Relaxed crystal structures

K3P (P-3c1), relaxed in r2SCAN:
{"group": "P-3c1", "cell": {"a": 9.829, "c": 10.025}, "sites": [["K", "2a", 0, 0, 0.25], ["K", "4d", "1/3", "2/3", 0.2097], ["K", "12g", 0.0341, 0.3521, 0.4181], ["P", "6f", 0.6634, 0, 0.25]]}
